Relaxed structures: Pm-3m TmMg(100) on Fm-3m Cu(111)

6 cells of TmMg(100) on 15 of Cu(111), with [001] along [10-1]; the film is strained by +1.3% and −2.5% in the plane and +0.8% along its normal. The learned potential PET-MAD placed the film on the substrate, for up to three pairs of terminations. DFT then relaxed up to 6 Å on each side of the interface, with the rest of the substrate held and the rest of the film rigid, and the same atoms of each slab alone.

The interface (90 Cu, 24 Mg and 24 Tm atoms), relaxed in r2SCAN+rVV10:
138
Lattice="-7.5718 0 0 3.7859 -10.929 0 0 0 40.32" pbc="T T F"
Cu -2.523 -10.205 7.048
Cu 0.001 -10.205 7.048
Cu 2.524 -10.205 7.048
Cu -3.785 -8.019 7.048
Cu -1.261 -8.019 7.048
Cu 1.262 -8.019 7.048
Cu -5.047 -5.834 7.048
Cu -2.523 -5.834 7.048
Cu 0.001 -5.834 7.048
Cu -3.785 -3.648 7.048
Cu -1.261 -3.648 7.048
Cu 1.262 -3.648 7.048
Cu -5.047 -1.462 7.048
Cu -2.523 -1.462 7.048
Cu 0.001 -1.462 7.048
Cu -3.786 -9.477 9.075
Cu -1.262 -9.477 9.075
Cu 1.262 -9.477 9.075
Cu -2.524 -7.291 9.075
Cu 0 -7.291 9.075
Cu 2.524 -7.291 9.075
Cu -3.786 -5.106 9.075
Cu -1.262 -5.106 9.075
Cu 1.262 -5.106 9.075
Cu -5.048 -2.92 9.075
Cu -2.524 -2.92 9.075
Cu 0 -2.92 9.075
Cu -6.31 -0.734 9.075
Cu -3.786 -0.734 9.075
Cu -1.262 -0.734 9.075
Cu -3.781 -10.927 11.108
Cu -1.257 -10.927 11.108
Cu 1.267 -10.927 11.108
Cu -2.519 -8.741 11.108
Cu 0.005 -8.741 11.108
Cu 2.529 -8.741 11.108
Cu -3.781 -6.555 11.108
Cu -1.257 -6.555 11.108
Cu 1.267 -6.555 11.108
Cu -5.043 -4.369 11.108
Cu -2.519 -4.369 11.108
Cu 0.005 -4.369 11.108
Cu -6.305 -2.184 11.108
Cu -3.781 -2.184 11.108
Cu -1.257 -2.184 11.108
Cu -5.031 -5.839 13.14
Cu -0.006 -5.837 13.143
Cu -2.52 -10.209 13.164
Cu -0.001 -10.214 13.155
Cu 2.535 -10.214 13.154
Cu -3.787 -8.015 13.176
Cu -1.255 -8.014 13.177
Cu 1.263 -8.005 13.178
Cu -2.519 -5.848 13.16
Cu -6.309 -3.624 13.153
Cu -3.785 -3.644 13.16
Cu -1.256 -3.642 13.161
Cu -5.036 -1.45 13.176
Cu -2.521 -1.457 13.196
Cu -0.005 -1.449 13.178
Cu 1.274 -9.508 15.141
Cu 1.276 -5.129 15.102
Cu -3.765 -9.492 15.188
Cu -1.259 -9.49 15.19
Cu -3.755 -5.134 15.183
Cu -1.27 -5.13 15.187
Cu -5.044 -2.902 15.216
Cu -2.515 -2.947 15.217
Cu 0.011 -2.901 15.218
Cu -6.298 -0.764 15.243
Cu -5.05 -7.266 15.259
Cu -2.514 -7.319 15.27
Cu 0.014 -7.265 15.261
Cu -3.763 -0.742 15.285
Cu -1.268 -0.741 15.286
Cu 0.057 -8.802 17.137
Cu 2.502 -8.803 17.135
Cu -5.079 -4.451 17.076
Cu 0.067 -4.452 17.079
Cu -2.511 -4.437 17.324
Cu -3.764 -2.293 17.329
Cu -1.257 -2.296 17.329
Cu -7.533 -0.009 17.277
Cu -5.061 -0.009 17.277
Cu -2.509 -8.791 17.375
Cu -3.776 -6.597 17.404
Cu -1.248 -6.596 17.403
Cu -2.512 -0.034 17.54
Cu -6.297 -2.282 17.64
Cu 1.273 -6.592 17.925
Tm -4.396 -8.31 19.596
Tm -0.635 -8.307 19.596
Tm -4.407 -4.663 19.553
Tm -0.628 -4.659 19.553
Tm -4.409 -1.029 19.645
Tm -0.625 -1.027 19.644
Mg 1.268 -6.477 21.522
Mg -2.515 -10.117 21.623
Mg 1.268 -10.123 21.602
Mg -2.516 -6.471 21.596
Mg -6.304 -2.858 21.58
Mg -2.519 -2.866 21.615
Tm -4.415 -8.296 23.444
Tm -0.619 -8.295 23.446
Tm -4.418 -4.67 23.447
Tm -0.618 -4.669 23.447
Tm -4.411 -1.024 23.449
Tm -0.624 -1.023 23.447
Mg -2.518 -10.127 25.297
Mg 1.268 -10.127 25.297
Mg -2.518 -6.484 25.297
Mg 1.268 -6.484 25.297
Mg -6.304 -2.841 25.297
Mg -2.518 -2.841 25.297
Tm -4.411 -8.306 27.18
Tm -0.625 -8.306 27.18
Tm -4.411 -4.663 27.18
Tm -0.625 -4.663 27.18
Tm -4.411 -1.02 27.18
Tm -0.625 -1.02 27.18
Mg -2.516 -10.128 29.107
Mg 1.27 -10.128 29.107
Mg -2.516 -6.485 29.107
Mg 1.27 -6.485 29.107
Mg -6.302 -2.841 29.107
Mg -2.516 -2.841 29.107
Tm -4.412 -8.305 31.069
Tm -0.626 -8.305 31.069
Tm -4.412 -4.662 31.069
Tm -0.626 -4.662 31.069
Tm -4.412 -1.019 31.069
Tm -0.626 -1.019 31.069
Mg -2.518 -10.126 33.079
Mg 1.268 -10.126 33.079
Mg -2.518 -6.483 33.079
Mg 1.268 -6.483 33.079
Mg -6.304 -2.84 33.079
Mg -2.518 -2.84 33.079

The strained slab of Pm-3m TmMg(100) alone (24 Mg and 24 Tm atoms), relaxed in r2SCAN+rVV10:
48
Lattice="-7.5718 0 0 3.7859 -10.929 0 0 0 26.88" pbc="T T F"
Tm -4.412 -8.3 6.884
Tm -0.626 -8.3 6.884
Tm -4.412 -4.657 6.884
Tm -0.626 -4.657 6.884
Tm -4.412 -1.014 6.884
Tm -0.626 -1.014 6.884
Mg -2.519 -10.122 8.686
Mg 1.267 -10.122 8.686
Mg -2.519 -6.479 8.686
Mg 1.267 -6.479 8.686
Mg -6.305 -2.836 8.686
Mg -2.519 -2.836 8.686
Tm -4.412 -8.3 10.558
Tm -0.626 -8.3 10.558
Tm -4.412 -4.657 10.558
Tm -0.626 -4.657 10.558
Tm -4.412 -1.014 10.558
Tm -0.626 -1.014 10.558
Mg -2.519 -10.122 12.449
Mg 1.267 -10.122 12.449
Mg -2.519 -6.479 12.449
Mg 1.267 -6.479 12.449
Mg -6.305 -2.836 12.449
Mg -2.519 -2.836 12.449
Tm -4.412 -8.301 14.332
Tm -0.626 -8.301 14.332
Tm -4.412 -4.658 14.332
Tm -0.626 -4.658 14.332
Tm -4.412 -1.015 14.332
Tm -0.626 -1.015 14.332
Mg -2.517 -10.123 16.258
Mg 1.269 -10.123 16.258
Mg -2.517 -6.48 16.258
Mg 1.269 -6.48 16.258
Mg -6.303 -2.837 16.258
Mg -2.517 -2.837 16.258
Tm -4.413 -8.3 18.22
Tm -0.627 -8.3 18.22
Tm -4.413 -4.657 18.22
Tm -0.627 -4.657 18.22
Tm -4.413 -1.014 18.22
Tm -0.627 -1.014 18.22
Mg -2.519 -10.121 20.231
Mg 1.267 -10.121 20.231
Mg -2.519 -6.478 20.231
Mg 1.267 -6.478 20.231
Mg -6.305 -2.835 20.231
Mg -2.519 -2.835 20.231

The interface (90 Cu, 24 Mg and 24 Tm atoms), relaxed in r2SCAN+rVV10:
138
Lattice="-7.5718 0 0 3.7859 -10.929 0 0 0 40.32" pbc="T T F"
Cu -2.523 -10.205 7.249
Cu 0.001 -10.205 7.249
Cu 2.524 -10.205 7.249
Cu -3.785 -8.019 7.249
Cu -1.261 -8.019 7.249
Cu 1.262 -8.019 7.249
Cu -5.047 -5.834 7.249
Cu -2.523 -5.834 7.249
Cu 0.001 -5.834 7.249
Cu -3.785 -3.648 7.249
Cu -1.261 -3.648 7.249
Cu 1.262 -3.648 7.249
Cu -5.047 -1.462 7.249
Cu -2.523 -1.462 7.249
Cu 0.001 -1.462 7.249
Cu -3.786 -9.477 9.277
Cu -1.262 -9.477 9.277
Cu 1.262 -9.477 9.277
Cu -2.524 -7.291 9.277
Cu 0 -7.291 9.277
Cu 2.524 -7.291 9.277
Cu -3.786 -5.106 9.277
Cu -1.262 -5.106 9.277
Cu 1.262 -5.106 9.277
Cu -5.048 -2.92 9.277
Cu -2.524 -2.92 9.277
Cu 0 -2.92 9.277
Cu -6.31 -0.734 9.277
Cu -3.786 -0.734 9.277
Cu -1.262 -0.734 9.277
Cu -3.781 -10.927 11.309
Cu -1.257 -10.927 11.309
Cu 1.267 -10.927 11.309
Cu -2.519 -8.741 11.309
Cu 0.005 -8.741 11.309
Cu 2.529 -8.741 11.309
Cu -3.781 -6.555 11.309
Cu -1.257 -6.555 11.309
Cu 1.267 -6.555 11.309
Cu -5.043 -4.369 11.309
Cu -2.519 -4.369 11.309
Cu 0.005 -4.369 11.309
Cu -6.305 -2.184 11.309
Cu -3.781 -2.184 11.309
Cu -1.257 -2.184 11.309
Cu -2.531 -10.216 13.347
Cu 0.009 -10.214 13.346
Cu 2.526 -10.212 13.36
Cu -3.785 -8.017 13.367
Cu -1.263 -8.01 13.363
Cu 1.259 -8.015 13.368
Cu -5.046 -5.837 13.37
Cu -2.533 -5.834 13.355
Cu 0.007 -5.834 13.353
Cu -3.782 -3.649 13.356
Cu -1.262 -3.642 13.355
Cu 1.259 -3.65 13.357
Cu -5.048 -1.456 13.384
Cu -2.53 -1.452 13.377
Cu 0.003 -1.455 13.375
Cu -1.258 -9.527 15.334
Cu -3.79 -9.492 15.39
Cu 1.283 -9.496 15.385
Cu -2.51 -7.28 15.436
Cu -0.009 -7.279 15.438
Cu 2.528 -7.304 15.443
Cu -3.788 -5.126 15.424
Cu -1.258 -5.145 15.371
Cu 1.278 -5.132 15.416
Cu -5.043 -2.956 15.392
Cu -2.504 -2.916 15.404
Cu -0.008 -2.915 15.403
Cu -1.257 -0.752 15.464
Cu -6.297 -0.742 15.473
Cu -3.791 -0.738 15.478
Cu -2.447 -8.805 17.317
Cu -0.045 -8.813 17.302
Cu -0.036 -4.39 17.338
Cu -2.456 -4.393 17.355
Cu -6.28 -2.287 17.434
Cu -3.789 -2.294 17.428
Cu -3.776 -10.895 17.497
Cu 1.28 -10.903 17.506
Cu 2.532 -8.762 17.493
Cu -3.754 -6.615 17.535
Cu 1.253 -6.615 17.54
Cu -5.041 -4.451 17.534
Cu -1.249 -2.185 17.638
Cu -5.038 -0.078 17.741
Cu -1.249 -6.604 17.89
Mg -3.312 -8.481 19.573
Mg 0.747 -8.478 19.572
Mg -3.288 -4.963 19.595
Mg 0.721 -4.964 19.594
Mg -6.99 -1.26 19.614
Mg -3.148 -1.259 19.614
Tm 2.5 -10.364 21.53
Tm -1.282 -10.343 21.451
Tm -1.283 -6.726 21.478
Tm -5.07 -3.076 21.525
Tm -1.286 -3.11 21.486
Tm -5.072 -6.72 21.608
Mg -6.961 -1.255 23.339
Mg -3.181 -1.256 23.34
Mg -3.154 -8.555 23.361
Mg 0.584 -8.555 23.363
Mg -3.159 -4.896 23.365
Mg 0.589 -4.895 23.365
Tm -1.285 -10.366 25.189
Tm 2.5 -10.366 25.189
Tm -5.071 -6.723 25.189
Tm -1.285 -6.723 25.189
Tm -5.071 -3.08 25.189
Tm -1.286 -3.08 25.189
Mg -3.178 -8.545 27.072
Mg 0.607 -8.545 27.072
Mg -3.179 -4.902 27.072
Mg 0.607 -4.902 27.072
Mg -6.964 -1.259 27.072
Mg -3.178 -1.259 27.072
Tm -1.291 -10.365 29.026
Tm 2.495 -10.365 29.026
Tm -5.077 -6.722 29.026
Tm -1.291 -6.722 29.026
Tm -5.077 -3.079 29.026
Tm -1.291 -3.079 29.026
Mg -3.179 -8.541 30.973
Mg 0.607 -8.541 30.973
Mg -3.179 -4.898 30.973
Mg 0.607 -4.898 30.973
Mg -6.965 -1.255 30.973
Mg -3.179 -1.255 30.973
Tm -1.288 -10.364 32.87
Tm 2.498 -10.364 32.87
Tm -5.074 -6.721 32.87
Tm -1.288 -6.721 32.87
Tm -5.074 -3.078 32.87
Tm -1.288 -3.078 32.87

The strained slab of Pm-3m TmMg(100) alone (24 Mg and 24 Tm atoms), relaxed in r2SCAN+rVV10:
48
Lattice="-7.5718 0 0 3.7859 -10.929 0 0 0 26.88" pbc="T T F"
Mg -3.188 -8.547 6.788
Mg 0.602 -8.548 6.788
Mg -3.187 -4.906 6.787
Mg 0.601 -4.906 6.786
Mg -6.972 -1.259 6.787
Mg -3.186 -1.259 6.787
Tm -1.293 -10.369 8.776
Tm 2.493 -10.369 8.777
Tm -5.079 -6.725 8.777
Tm -1.293 -6.726 8.776
Tm -5.079 -3.083 8.774
Tm -1.293 -3.083 8.774
Mg -3.186 -8.547 10.687
Mg 0.6 -8.547 10.687
Mg -3.186 -4.904 10.687
Mg 0.6 -4.904 10.687
Mg -6.971 -1.262 10.687
Mg -3.186 -1.262 10.687
Tm -1.293 -10.369 12.556
Tm 2.493 -10.369 12.556
Tm -5.079 -6.726 12.556
Tm -1.293 -6.726 12.556
Tm -5.079 -3.083 12.556
Tm -1.293 -3.083 12.556
Mg -3.186 -8.547 14.439
Mg 0.6 -8.547 14.439
Mg -3.186 -4.904 14.439
Mg 0.6 -4.904 14.439
Mg -6.972 -1.261 14.439
Mg -3.186 -1.261 14.439
Tm -1.298 -10.367 16.393
Tm 2.488 -10.367 16.393
Tm -5.084 -6.724 16.393
Tm -1.298 -6.724 16.393
Tm -5.084 -3.081 16.393
Tm -1.298 -3.081 16.393
Mg -3.186 -8.544 18.341
Mg 0.6 -8.544 18.341
Mg -3.186 -4.901 18.341
Mg 0.6 -4.901 18.341
Mg -6.972 -1.258 18.341
Mg -3.186 -1.258 18.341
Tm -1.296 -10.366 20.237
Tm 2.49 -10.366 20.237
Tm -5.082 -6.723 20.237
Tm -1.296 -6.723 20.237
Tm -5.081 -3.08 20.237
Tm -1.296 -3.08 20.237
